Relaxed surfaces of La2CuO4 (I4/mmm)

Miller indices refer to the conventional cell with roughly a = 4.0 Å, c = 12.5 Å. A slab's termination, or an adsorbate's site, needn't be the most stable one. Unless it was free, the lattice is the bulk crystal's, which may come from another functional.

A (103) slab (8 Cu, 16 La and 32 O atoms), relaxed in r2SCAN:
56
Lattice="7.9864 0 0 1.9966 8.6975 0 0 0 27.2213" pbc="T T F"
O 2.013 7.48 8.344
O 1.981 2.419 8.515
O 6.012 2.444 8.535
La 1.863 0.07 9.092
La 6.133 0.058 9.104
Cu 2.049 5.968 9.347
La 3.989 3.175 9.375
La 8.001 3.308 9.38
O 4.103 5.862 9.369
O 7.807 5.972 9.351
Cu 5.964 5.783 9.462
O 3.998 0.842 9.854
O 7.995 1.092 10.05
O 1.955 4.577 10.745
O 6.021 4.507 10.88
O 3.966 8.27 11.381
O 8.022 8.294 11.399
O 3.998 3.138 12.031
La 3.986 5.935 12.004
La 7.993 5.953 11.998
Cu 1.999 3.193 12.141
La 3.99 0.485 12.244
Cu 5.985 3.149 12.196
O 7.976 3.191 12.197
La 7.995 0.488 12.358
O 2.007 6.872 12.897
O 5.98 6.92 12.889
O 2.041 1.843 13.582
O 5.945 1.802 13.639
O 4.003 5.422 14.333
O 7.976 5.471 14.324
La 7.978 3.156 14.863
Cu 2.002 0.496 15.026
O 7.997 0.454 15.024
La 3.996 3.159 14.978
Cu 5.988 0.452 15.081
O 3.988 0.507 15.19
La 1.99 6.389 15.223
La 5.997 6.407 15.217
O 1.961 4.048 15.823
O 6.017 4.073 15.84
O 3.962 7.835 16.342
O 8.028 7.765 16.477
O 7.978 2.553 17.171
O 3.988 2.802 17.368
La 7.972 0.337 17.842
La 3.998 0.47 17.846
Cu 4.019 6.559 17.759
O 2.176 6.37 17.87
Cu 7.934 6.374 17.875
O 5.88 6.48 17.853
La 1.853 3.586 18.117
La 6.123 3.575 18.13
O 1.975 1.2 18.686
O 6.006 1.225 18.706
O 7.97 4.862 18.877

A (101) slab (6 Cu, 12 La and 24 O atoms), relaxed in r2SCAN with the first 14 atoms held:
42
Lattice="6.9095 0 0 2.3078 7.6457 0 0 0 26.1092" pbc="T T F"
O 2.301 1.391 11.627
O 3.455 5.214 11.627
La 4.048 2.949 12.014
La 5.202 6.772 12.014
O 5.179 0.522 12.579
O 6.333 4.345 12.579
La 7.463 1.918 13.143
La 8.617 5.741 13.143
O 2.301 3.477 13.53
O 3.455 7.3 13.53
Cu 4.602 0.697 14.482
O 5.179 2.608 14.482
Cu 5.756 4.519 14.482
O 6.333 6.431 14.482
O 3.575 1.006 7.826
O 4.729 4.829 7.826
La 5.204 2.6 8.322
La 6.358 6.423 8.322
O 6.389 0.157 8.911
O 7.543 3.98 8.911
La 1.747 1.558 9.323
La 2.901 5.381 9.323
O 3.504 3.113 9.711
O 4.658 6.936 9.711
Cu 5.77 0.344 10.701
O 6.295 2.271 10.651
Cu 6.924 4.166 10.701
O 7.449 6.094 10.651
O 1.089 1.758 15.444
O 2.243 5.581 15.444
La 2.783 3.332 15.91
La 3.937 7.155 15.91
O 3.938 0.899 16.247
O 5.092 4.721 16.247
La 6.263 2.282 16.945
La 7.417 6.105 16.945
O 6.704 0.063 17.361
O 7.858 3.886 17.361
Cu 3.529 1.023 18.105
Cu 4.683 4.846 18.105
O 4.145 2.922 18.167
O 5.299 6.745 18.167

A (105) slab (10 Cu, 20 La and 40 O atoms), relaxed in r2SCAN with the first 26 atoms held:
70
Lattice="7.9864 0 0 -1.9966 11.808 0 0 0 26.3031" pbc="T T F"
O 1.997 8.428 11.552
O 5.99 8.428 11.552
La 1.997 10.801 11.57
La 5.99 10.801 11.57
O 0 1.68 12.085
Cu 1.997 1.68 12.085
O 3.993 1.68 12.085
Cu 5.99 1.68 12.085
La 0 4.367 12.601
La 3.993 4.367 12.601
O 0 6.74 12.618
O 3.993 6.74 12.618
O 0 11.8 13.152
O 3.993 11.8 13.152
O 1.997 5.052 13.685
O 5.99 5.052 13.685
La 1.997 7.425 13.702
La 5.99 7.425 13.702
Cu 0 10.112 14.218
O 1.997 10.112 14.218
Cu 3.993 10.112 14.218
O 5.99 10.112 14.218
La 0 0.991 14.733
La 3.993 0.991 14.733
O 0 3.364 14.751
O 3.993 3.364 14.751
O 5.988 9.886 7.492
Cu 5.985 8.214 8.025
O 1.973 1.837 8.365
O 6.012 1.842 8.367
La -0.123 11.321 8.392
La 4.116 11.323 8.392
O 5.984 6.793 9.105
O 3.993 0.033 9.303
La 3.991 2.419 9.424
La 0 2.537 9.444
O 2.007 6.678 9.354
O -0.001 0.189 9.513
Cu 5.976 5.051 9.935
Cu 2.009 5.015 10.021
O 3.977 4.929 10.057
O 0.016 4.976 10.078
O -0.001 10.168 10.373
O 3.993 10.166 10.371
La 0.043 7.631 10.465
La 3.952 7.637 10.466
O 1.993 3.325 11.016
O 5.991 3.36 11.007
O 3.992 8.432 15.296
O 0.003 8.466 15.287
La 1.954 4.161 15.838
La 6.031 4.155 15.837
O 1.997 1.624 15.93
O 5.99 1.626 15.932
O 1.981 6.815 16.225
O 6.006 6.863 16.246
Cu -0.012 6.777 16.282
Cu 4.007 6.741 16.368
O 1.998 11.603 16.79
O -0.01 5.113 16.949
La 1.996 9.254 16.859
La 5.992 9.373 16.879
O 5.99 11.759 17
O 3.999 4.999 17.198
La 2.12 0.471 17.911
La 5.867 0.469 17.911
O 3.971 9.95 17.936
O 0.023 9.955 17.938
Cu 3.998 3.578 18.278
O 3.994 1.905 18.811

A (116) slab (8 Cu, 16 La and 32 O atoms), relaxed in r2SCAN:
56
Lattice="5.6473 0 0 0 10.5605 0 0 0 29.1291" pbc="T T F"
O 1.911 1.024 8.264
La 2.677 9.302 8.511
O 1.367 7.389 8.665
O 4.071 7.399 8.712
Cu 2.772 2.446 8.883
La 2.737 5.679 9.03
O 4.237 3.404 9.573
O 1.4 3.51 9.692
La 0.111 1.18 10.117
O 4.219 9.885 10.141
Cu 5.593 4.558 10.36
La 5.554 7.857 10.432
O 1.395 9.674 10.393
O 1.33 5.723 11.194
O 4.107 5.67 11.184
La 2.856 3.384 11.894
O 1.442 1.469 11.998
O 4.286 1.483 12.028
Cu 2.786 6.828 12.067
La 2.872 10.158 12.173
O 4.253 7.948 12.839
O 1.433 7.925 12.954
La 0.014 5.685 13.536
O 1.424 3.758 13.732
O 4.26 3.775 13.741
Cu 0.025 9.062 13.719
La 0.018 1.847 13.909
O 1.45 10.213 14.568
O 4.274 10.171 14.562
La 2.841 7.976 15.221
Cu 2.849 0.761 15.411
O 1.436 6.048 15.388
O 4.247 6.065 15.398
La 2.838 4.138 15.594
O 4.257 1.898 16.176
O 1.43 1.875 16.29
La 0.048 10.225 16.956
Cu 5.61 2.995 17.062
O 1.462 8.34 17.101
O 4.266 8.354 17.132
La 0.032 6.438 17.235
O 4.153 4.1 17.936
O 1.284 4.153 17.946
O 4.218 0.149 18.737
La 2.731 1.966 18.697
Cu 2.769 5.265 18.769
La 2.935 8.643 19.013
O 1.396 10.499 18.988
O 4.223 6.314 19.437
O 1.413 6.42 19.556
La 5.56 4.143 20.1
Cu 5.595 7.377 20.245
O 1.247 2.425 20.417
O 4.19 2.435 20.465
La 5.5 0.521 20.618
O 4.735 8.799 20.866

A (112) slab (8 Cu, 16 La and 32 O atoms), relaxed in r2SCAN with the first 22 atoms held:
56
Lattice="6.9095 0 0 0 11.2945 0 0 0 25.9484" pbc="T T F"
La 0.6 2.824 11.162
La 0.6 8.471 11.162
O 2.885 1.412 11.686
O 2.885 4.235 11.686
O 2.885 7.059 11.686
O 2.885 9.883 11.686
La 5.169 0 12.21
La 5.169 5.647 12.21
O 0.007 1.412 12.974
Cu 3.462 2.824 12.974
O 0.007 4.235 12.974
O 0.007 7.059 12.974
Cu 3.462 8.471 12.974
O 0.007 9.883 12.974
La 1.754 0 13.739
La 1.754 5.647 13.739
O 4.039 1.412 14.263
O 4.039 4.235 14.263
O 4.039 7.059 14.263
O 4.039 9.883 14.263
La 6.323 2.824 14.787
La 6.323 8.471 14.787
O 6.013 9.1 7.8
O 4.969 3.896 7.863
Cu 0.699 8.373 8.301
La 6.469 5.274 8.605
La 6.663 11.257 8.679
O 1.878 7.177 9.152
O 1.677 1.267 9.34
O 1.653 9.879 9.258
O 1.575 4.342 9.383
La 3.844 2.948 9.535
La 4.079 8.488 9.541
O 5.622 1.365 10.151
O 5.66 7.002 10.182
Cu 2.286 5.714 10.424
O 5.7 9.901 10.414
O 5.671 4.2 10.466
Cu 2.329 11.269 10.469
Cu 4.595 0.026 15.479
O 1.224 1.393 15.534
Cu 4.637 5.581 15.524
O 1.252 7.094 15.483
O 1.263 4.292 15.766
O 1.301 9.93 15.797
La 2.845 2.806 16.407
La 3.079 8.347 16.414
O 5.348 6.952 16.565
O 5.246 10.028 16.609
O 5.271 1.416 16.69
O 5.045 4.118 16.797
La 0.261 0.038 17.27
La 0.455 6.021 17.344
Cu 6.225 2.922 17.647
O 0.911 2.194 18.148
O 1.955 7.398 18.086

A (100) slab (12 Cu, 24 La and 48 O atoms), relaxed in r2SCAN:
84
Lattice="7.9864 0 0 0 12.6124 0 0 0 25.623" pbc="T T F"
O 1.997 3.308 7.738
O 5.99 3.308 7.738
O 1.997 9.305 7.738
O 5.99 9.305 7.738
La 0.001 4.45 7.9
La 3.994 4.45 7.9
La 0.001 8.162 7.9
La 3.994 8.162 7.9
Cu 0 0 8.009
O 1.997 0 8.029
Cu 3.993 0 8.009
O 5.99 0 8.029
O 1.996 6.306 7.996
O 5.989 6.306 7.996
La 1.997 1.894 9.7
La 5.99 1.894 9.7
La 1.997 10.718 9.7
La 5.99 10.718 9.7
O 0 3.193 9.764
O 3.993 3.193 9.764
O 0 6.306 9.811
O 3.993 6.306 9.811
O 0 9.419 9.764
O 3.993 9.419 9.764
Cu 1.996 6.306 9.859
Cu 5.99 6.306 9.859
O -0.001 0 9.955
O 3.993 0 9.955
O 1.997 3.15 11.791
O 5.99 3.15 11.791
La 0 4.433 11.848
La 3.993 4.433 11.848
O 1.997 6.306 11.789
O 5.99 6.306 11.789
La 0 8.18 11.848
La 3.993 8.18 11.848
O 1.997 9.463 11.791
O 5.99 9.463 11.791
Cu 0 0 11.851
O 1.997 0 11.865
Cu 3.993 0 11.851
O 5.99 0 11.865
O 0 0 13.834
O 3.993 0 13.834
La 1.997 1.873 13.775
La 5.99 1.873 13.775
O 0 3.157 13.832
O 3.993 3.157 13.832
O 0 6.306 13.758
Cu 1.997 6.306 13.772
O 3.993 6.306 13.758
Cu 5.99 6.306 13.772
O 0 9.456 13.832
O 3.993 9.456 13.832
La 1.997 10.739 13.775
La 5.99 10.739 13.775
O 1.997 6.306 15.668
O 5.99 6.306 15.668
Cu 0 0 15.764
O 1.997 0 15.812
Cu 3.993 0 15.764
O 5.99 0 15.812
O 1.996 3.113 15.859
O 5.99 3.113 15.859
La 0 4.412 15.923
La 3.993 4.412 15.923
La 0 8.201 15.923
La 3.993 8.201 15.923
O 1.996 9.499 15.859
O 5.99 9.499 15.859
O 0.001 0 17.627
O 3.994 0 17.627
O 0 6.306 17.594
Cu 1.997 6.306 17.614
O 3.993 6.306 17.594
Cu 5.99 6.306 17.614
La 1.996 1.856 17.723
La 5.989 1.856 17.723
La 1.996 10.756 17.723
La 5.989 10.756 17.723
O 0 2.998 17.885
O 3.993 2.998 17.885
O 0 9.614 17.885
O 3.993 9.614 17.885

A (312) slab (10 Cu, 20 La and 40 O atoms, net moment 1.7 μB), relaxed in r2SCAN with the first 28 atoms held:
70
Lattice="6.9095 0 0 -2.2939 11.7539 0 0 0 27.6545" pbc="T T F"
La 2.861 7.016 11.535
O -0.577 3.618 11.786
O 1.731 9.495 11.786
La 2.894 0.22 12.038
O 2.301 2.488 12.405
Cu 0 5.427 12.405
O 4.609 8.365 12.405
La 4.015 10.633 12.773
O 5.179 1.358 13.025
O 0.577 7.235 13.025
La 4.048 3.837 13.276
O 1.147 0.228 13.644
O 3.455 6.105 13.644
Cu 1.154 9.043 13.644
La 0.554 2.496 14.011
O -0.577 4.975 14.263
O 1.731 10.852 14.263
La 5.202 7.454 14.514
Cu 4.602 0.906 14.882
O 2.301 3.845 14.882
O 4.609 9.722 14.882
La 1.708 6.113 15.249
O 5.179 2.715 15.501
O 0.577 8.592 15.501
La -0.554 11.07 15.753
O 1.147 1.585 16.12
Cu 5.756 4.523 16.12
O 3.455 7.461 16.12
La 3.84 8.272 7.991
O 3.009 10.49 8.248
O 0.59 4.794 8.37
La 4.346 1.193 8.516
O 3.761 3.306 8.581
O -1.255 9.365 8.555
Cu 1.183 6.429 8.806
La -1.784 11.499 9.192
O 1.902 8.099 9.351
O 6.346 2.107 9.463
La 5.407 4.641 9.596
O 2.442 1.027 9.666
O 4.65 6.997 9.658
Cu 2.274 9.977 9.974
La 1.829 3.467 10.061
O 2.884 11.752 10.592
O 0.546 5.928 10.729
La -0.523 8.312 10.746
O 3.5 4.756 11.077
O -1.132 10.623 11.119
Cu 5.793 1.805 11.266
O 4.053 0.482 16.716
O -0.57 6.292 16.673
La 2.891 9.7 16.691
La 2.856 2.934 16.99
Cu 0.052 8.071 17.271
O 2.205 5.273 17.391
O 4.62 11.113 17.589
La 6.267 1.672 17.725
O 0.533 10.051 17.824
O 5.286 4.167 17.871
La 4.136 6.508 18.234
Cu 3.292 0.091 18.499
O 1.01 2.986 18.573
O 3.646 8.672 18.698
La 0.605 5.141 18.931
O -0.52 7.545 18.978
O 4.012 1.735 19.064
La -1.332 9.838 19.373
Cu 3.421 3.226 19.903
O -0.027 11.603 19.919
O 2.931 4.911 20.009

A (1 1 10) slab (10 Cu, 20 La and 40 O atoms), relaxed in r2SCAN:
70
Lattice="5.6473 0 0 0 15.4626 0 0 0 27.1942" pbc="T T F"
La 2.752 14.313 7.852
O 4.816 3.963 8.283
O 1.406 12.674 8.437
O 4.109 12.687 8.445
Cu 5.604 5.569 8.574
La 5.54 1.897 9.044
O 1.499 6.371 9.223
O 4.156 6.507 9.331
La 2.77 10.996 9.256
O 1.372 15.396 9.332
O 4.153 15.42 9.3
Cu 2.783 7.76 9.602
La 2.946 4.494 10.143
La 5.591 13.564 10.059
O 1.411 9.06 10.232
O 4.103 9.107 10.227
O 1.422 2.58 10.563
Cu 5.606 10.277 10.678
O 4.254 2.437 10.818
La 2.754 0.711 11.221
O 1.397 11.622 11.223
O 4.187 11.645 11.229
La 0.032 7.001 11.271
Cu 2.8 12.934 11.829
O 1.464 5.107 11.94
O 4.279 5.092 11.938
O 1.383 14.21 12.336
O 4.209 14.255 12.348
La 0.063 3.324 12.501
La 2.819 9.51 12.455
Cu 0.005 0.034 12.986
O 4.232 7.707 13.044
O 1.432 7.713 13.078
O 1.474 1.31 13.473
La 0.015 12.161 13.537
O 4.297 1.293 13.721
La 2.839 5.905 13.657
O 4.256 10.352 14.116
Cu 2.829 2.569 14.208
O 1.409 10.358 14.15
La 5.643 8.555 14.739
La 2.887 14.742 14.693
O 1.385 3.811 14.846
O 4.207 3.855 14.857
O 1.455 12.974 15.256
O 4.288 12.958 15.254
Cu 5.624 5.132 15.365
La 2.855 11.065 15.923
La 5.577 1.892 15.972
O 1.364 6.42 15.965
O 4.221 6.444 15.971
O 1.43 0.166 16.376
Cu 2.782 7.788 16.517
O 4.246 0.023 16.631
O 1.279 8.959 16.968
O 4.235 9.006 16.962
La 2.768 4.502 17.134
La 0.122 13.571 17.05
Cu 5.607 10.305 17.592
O 1.33 2.645 17.893
O 4.195 2.669 17.862
La 5.593 7.07 17.938
O 1.333 11.559 17.863
O 4.323 11.695 17.971
La 2.716 0.706 18.15
Cu 2.78 12.497 18.62
O 1.285 5.379 18.749
O 4.23 5.391 18.757
O 1.993 14.103 18.911
La 5.576 3.753 19.341

A (001) slab (4 Cu, 8 La and 16 O atoms), relaxed in r2SCAN:
28
Lattice="5.6473 0 0 0 5.6473 0 0 0 28.2524" pbc="T T F"
Cu 2.824 2.824 7.847
O 1.629 1.629 8.171
O 4.018 4.018 8.171
La 2.824 0 9.679
La 0 2.824 9.679
O 4.241 1.406 10.837
O 1.406 4.241 10.837
O 1.409 1.409 11.09
O 4.239 4.239 11.09
La 0 0 12.267
La 2.824 2.824 12.252
O 4.232 1.415 14.034
O 1.415 4.232 14.034
Cu 2.824 0 14.125
Cu 0 2.824 14.125
O 1.408 1.409 14.216
O 4.239 4.239 14.216
La 0 0 15.998
La 2.824 2.824 15.983
O 4.232 1.415 17.161
O 1.415 4.232 17.161
O 1.418 1.418 17.414
O 4.23 4.23 17.414
La 2.824 0 18.572
La 0 2.824 18.572
O 4.453 1.194 20.08
O 1.194 4.453 20.08
Cu 0 0 20.404

A (118) slab (8 Cu, 16 La and 32 O atoms, net moment 1.1 μB), relaxed in r2SCAN with the first 22 atoms held:
56
Lattice="5.6473 0 0 -2.8236 12.9358 0 0 0 27.0835" pbc="T T F"
La 2.824 11.382 11.518
O 1.412 0.304 11.95
O 4.235 0.304 11.95
O -1.412 6.772 11.95
O 1.412 6.772 11.95
La 0 2.162 12.381
Cu 0 5.54 12.638
La 0 8.917 12.895
O 1.412 4.307 13.326
O 4.235 4.307 13.326
O -1.412 10.775 13.326
O 1.412 10.775 13.326
La 0 12.633 13.757
Cu 2.824 3.074 14.014
La 2.824 6.452 14.271
O 1.412 1.842 14.703
O 4.235 1.842 14.703
O -1.412 8.31 14.703
O 1.412 8.31 14.703
La 2.824 10.167 15.134
Cu 0 0.609 15.391
La 0 3.986 15.648
O 4.954 1.141 8.316
Cu 2.725 12.442 8.661
La -0.108 3.492 8.865
O 4.214 5.36 9.242
O 1.262 5.364 9.28
O -1.369 11.745 9.35
O 1.268 11.634 9.49
La -0.068 7.058 9.788
Cu -0.077 10.404 9.89
La 2.895 0.85 10.129
O 1.387 2.746 10.445
O 4.211 2.849 10.629
O 1.255 9.145 10.641
O -1.407 9.198 10.652
La 2.759 4.698 10.928
Cu 2.777 8.054 11.206
O 1.409 5.769 16.028
O -1.466 12.32 16.139
O 1.391 12.341 16.134
O 4.255 5.87 16.216
La 0.088 7.806 16.535
Cu -0.033 11.089 16.792
La 2.805 1.44 17.052
O 1.385 9.958 17.33
O -1.463 9.872 17.421
O 4.233 3.316 17.617
O 1.367 3.353 17.616
La 2.739 5.28 17.799
Cu 2.803 8.737 18.016
La 2.793 11.924 18.163
O 1.837 7.29 18.469
O 1.321 0.737 18.773
O 4.261 0.717 18.801
La -0.038 2.414 19.186
